Relaxed crystal structures

Al3NbO6 (R-3), relaxed in r2SCAN:
{"group": "R-3", "cell": {"a": 4.82, "c": 27.812}, "sites": [["Nb", "6c", 0, 0, 0.3278], ["Al", "6c", 0, 0, 0.0818], ["Al", "6c", 0, 0, 0.1763], ["Al", "6c", 0, 0, 0.4303], ["O", "18f", 0.6524, 0.6862, 0.0501], ["O", "18f", 0.6927, -0.0003, 0.1279]]}

Al3MoO6 (R-3), relaxed in r2SCAN:
{"group": "R-3", "cell": {"a": 4.768, "c": 27.794}, "sites": [["Mo", "6c", 0, 0, 0.329], ["Al", "6c", 0, 0, 0.0814], ["Al", "6c", 0, 0, 0.176], ["Al", "6c", 0, 0, 0.4299], ["O", "18f", 0.6521, 0.683, 0.0496], ["O", "18f", 0.6924, -0.0004, 0.1277]]}

AlNb3O6 (P-1), relaxed in r2SCAN:
{"group": "P-1", "cell": {"a": 4.871, "b": 4.904, "c": 10.557, "alpha": 91.81, "beta": 101.34, "gamma": 116.65}, "sites": [["Al", "2i", 0.1471, 0.3176, 0.4775], ["Nb", "2i", 0.1518, 0.8314, 0.9922], ["Nb", "2i", 0.3445, 0.4127, 0.7506], ["Nb", "2i", 0.3514, 0.9009, 0.2762], ["O", "2i", 0.059, 0.6029, 0.3934], ["O", "2i", 0.0799, 0.1301, 0.8615], ["O", "2i", 0.2124, 0.0458, 0.6021], ["O", "2i", 0.2349, 0.5303, 0.1302], ["O", "2i", 0.4444, 0.8196, 0.8669], ["O", "2i", 0.4467, 0.3282, 0.3933]]}

Al3RuO6 (P2/c), relaxed in r2SCAN:
{"group": "P2/c", "cell": {"a": 14.218, "b": 4.876, "c": 5.235, "beta": 94.58}, "sites": [["Ru", "4g", 0.0503, 0.2485, 0.0786], ["Al", "4g", 0.3062, 0.2486, 0.0562], ["Al", "4g", 0.2106, 0.2538, 0.4748], ["Al", "4g", 0.4518, 0.2498, 0.4601], ["O", "2e", 0, 0.5816, 0.25], ["O", "4g", 0.0911, 0.107, 0.4321], ["O", "4g", 0.2576, 0.945, 0.2663], ["O", "4g", 0.3325, 0.4036, 0.4174], ["O", "4g", 0.1852, 0.408, 0.1232], ["O", "2f", 0.5, 0.5556, 0.25], ["O", "4g", 0.426, 0.097, 0.1004]]}

Al3TcO6 (P2/c), relaxed in r2SCAN:
{"group": "P2/c", "cell": {"a": 14.29, "b": 4.829, "c": 5.289, "beta": 94.84}, "sites": [["Tc", "4g", 0.048, 0.2443, 0.0753], ["Al", "4g", 0.3069, 0.2465, 0.054], ["Al", "4g", 0.213, 0.2563, 0.4709], ["Al", "4g", 0.4521, 0.2503, 0.4586], ["O", "2e", 0, 0.5938, 0.25], ["O", "4g", 0.0951, 0.1117, 0.4329], ["O", "4g", 0.2596, 0.9444, 0.2627], ["O", "4g", 0.3333, 0.4054, 0.4148], ["O", "4g", 0.1854, 0.4053, 0.1176], ["O", "2f", 0.5, 0.5559, 0.25], ["O", "4g", 0.4264, 0.0963, 0.0996]]}

Ru3O5(OH) (Pmn21), relaxed in r2SCAN:
{"group": "Pmn2_1", "cell": {"a": 9.438, "b": 4.688, "c": 4.394}, "sites": [["Ru", "2a", 0, 0.2311, 0], ["Ru", "4b", 0.3277, 0.2487, 0.0203], ["O", "2a", 0, 0.5919, 0.2699], ["O", "2a", 0, 0.9169, 0.7258], ["O", "4b", 0.3355, 0.573, 0.3001], ["O", "4b", 0.3344, 0.9347, 0.7266], ["H", "2a", 0, 0.7221, 0.0945]]}

Mo3O5(OH) (P21/c), relaxed in r2SCAN:
{"group": "P2_1/c", "cell": {"a": 16.903, "b": 5.051, "c": 5.572, "beta": 121.52}, "sites": [["Mo", "4e", 0.0728, 0.9841, 0.0085], ["Mo", "4e", 0.4127, 0.9969, 0.019], ["Mo", "4e", 0.7398, 1.0049, 0.0096], ["O", "4e", 0.0436, 0.2013, 0.2584], ["O", "4e", 0.3754, 0.1954, 0.2585], ["O", "4e", 0.7085, 0.1722, 0.2749], ["O", "4e", 0.1252, 0.6837, 0.2792], ["O", "4e", 0.4602, 0.683, 0.2769], ["O", "4e", 0.7875, 0.6391, 0.2382], ["H", "4e", 0.7574, 0.5175, 0.0739]]}

Os3O5(OH) (Pmn21), relaxed in r2SCAN:
{"group": "Pmn2_1", "cell": {"a": 9.693, "b": 4.677, "c": 4.367}, "sites": [["Os", "2a", 0, 0.2322, 0], ["Os", "4b", 0.3284, 0.2486, 0.0182], ["O", "2a", 0, 0.5949, 0.2713], ["O", "2a", 0, 0.9167, 0.7161], ["O", "4b", 0.3351, 0.5737, 0.3057], ["O", "4b", 0.3339, 0.9334, 0.72], ["H", "2a", 0, 0.7304, 0.0982]]}

Rh3O5(OH) (Pmn21), relaxed in r2SCAN:
{"group": "Pmn2_1", "cell": {"a": 9.273, "b": 4.75, "c": 4.303}, "sites": [["Rh", "2a", 0, 0.2432, 0], ["Rh", "4b", 0.329, 0.2485, 0.0088], ["O", "2a", 0, 0.6064, 0.2486], ["O", "2a", 0, 0.8918, 0.7574], ["O", "4b", 0.3344, 0.589, 0.2725], ["O", "4b", 0.3343, 0.9122, 0.7416], ["H", "2a", 0, 0.7314, 0.0518]]}

MgNb3O6 (P6322), relaxed in r2SCAN:
{"group": "P6_322", "cell": {"a": 5.069, "c": 10.717}, "sites": [["Mg", "2c", "1/3", "2/3", 0.25], ["Nb", "2a", 0, 0, 0], ["Nb", "4f", "1/3", "2/3", 0.9871], ["O", "12i", 0.3278, -0.0233, 0.1165]]}

BeNb3O6 (Cmc21), relaxed in r2SCAN:
{"group": "Cmc2_1", "cell": {"a": 8.842, "b": 5.082, "c": 9.933}, "sites": [["Nb", "4a", 0, 0.0094, 0], ["Nb", "8b", 0.3236, -0.0083, 0.0022], ["O", "4a", 0, 0.3405, 0.1314], ["O", "8b", 0.3385, 0.3274, 0.1189], ["O", "4a", 0, 0.3655, 0.8758], ["O", "8b", 0.3517, 0.3114, 0.8695], ["Be", "4a", 0, 0.3392, 0.2894]]}

AlTi3O6 (P2/c), relaxed in r2SCAN:
{"group": "P2/c", "cell": {"a": 14.706, "b": 5.017, "c": 5.382, "beta": 95}, "sites": [["Al", "4g", 0.0439, 0.2478, 0.0366], ["Ti", "4g", 0.2923, 0.2475, 0.0636], ["Ti", "4g", 0.1964, 0.2537, 0.4366], ["Ti", "4g", 0.4509, 0.2498, 0.4357], ["O", "2e", 0, 0.5521, 0.25], ["O", "4g", 0.0702, 0.0893, 0.4003], ["O", "4g", 0.2438, 0.93, 0.2472], ["O", "4g", 0.324, 0.4078, 0.4076], ["O", "4g", 0.1603, 0.3957, 0.0845], ["O", "2f", 0.5, 0.5677, 0.25], ["O", "4g", 0.4195, 0.0941, 0.0902]]}

Al3TiO6 (P2/c), relaxed in r2SCAN:
{"group": "P2/c", "cell": {"a": 14.261, "b": 4.843, "c": 5.219, "beta": 95.27}, "sites": [["Ti", "4g", 0.0518, 0.248, 0.0678], ["Al", "4g", 0.3062, 0.2518, 0.0514], ["Al", "4g", 0.2098, 0.2511, 0.4652], ["Al", "4g", 0.4517, 0.2495, 0.4577], ["O", "2e", 0, 0.5779, 0.25], ["O", "4g", 0.0881, 0.1052, 0.4212], ["O", "4g", 0.2568, 0.9455, 0.2598], ["O", "4g", 0.3326, 0.4023, 0.4114], ["O", "4g", 0.1845, 0.4104, 0.1122], ["O", "2f", 0.5, 0.556, 0.25], ["O", "4g", 0.4258, 0.0971, 0.0982]]}

AlTi3O6 (P21/c), relaxed in r2SCAN:
{"group": "P2_1/c", "cell": {"a": 29.398, "b": 5.013, "c": 5.389, "beta": 95.2}, "sites": [["Al", "4e", 0.0795, -0.001, 0.7801], ["Al", "4e", 0.0353, 0.004, 0.2071], ["O", "4e", 0.058, 0.6956, -0.0082], ["O", "4e", 0.0921, 0.1619, 0.1443], ["O", "4e", 0.0218, 0.1499, 0.8383], ["Ti", "4e", 0.2037, 0.0026, 0.8104], ["Ti", "4e", 0.1556, -0.003, 0.1825], ["O", "4e", 0.1793, 0.3201, -0.0065], ["O", "4e", 0.2194, 0.8423, 0.1544], ["O", "4e", 0.1378, 0.8541, 0.8305], ["Ti", "4e", 0.3321, 0.0007, 0.8106], ["Ti", "4e", 0.2829, -0.0001, 0.1829], ["O", "4e", 0.3075, 0.6823, -0.0027], ["O", "4e", 0.3478, 0.1547, 0.1574], ["O", "4e", 0.2673, 0.156, 0.8374], ["Ti", "4e", 0.4604, -0.0005, 0.8124], ["Ti", "4e", 0.4113, -0.0008, 0.1861], ["O", "4e", 0.4358, 0.3176, -0.0007], ["O", "4e", 0.4761, 0.8452, 0.1589], ["O", "4e", 0.3955, 0.8453, 0.8395]]}

AlTi3O6 (Pna21), relaxed in r2SCAN:
{"group": "Pna2_1", "cell": {"a": 5.121, "b": 8.679, "c": 9.471}, "sites": [["Ti", "4a", 0.6969, 0.8508, 0], ["Ti", "4a", 0.1643, 0.3266, 0.7742], ["Al", "4a", 0.8306, 0.6582, 0.7023], ["Ti", "4a", 0.6567, 0.4811, 1.0084], ["O", "4a", 0.3348, 0.8401, 0.8908], ["O", "4a", 0.0038, 0.4973, 0.6373], ["O", "4a", 0.5027, 0.6743, 0.6464], ["O", "4a", 0.5265, 0.6765, 0.1278], ["O", "4a", 0.8208, 0.3428, 0.8742], ["O", "4a", 0.3251, 0.4805, 0.8953]]}
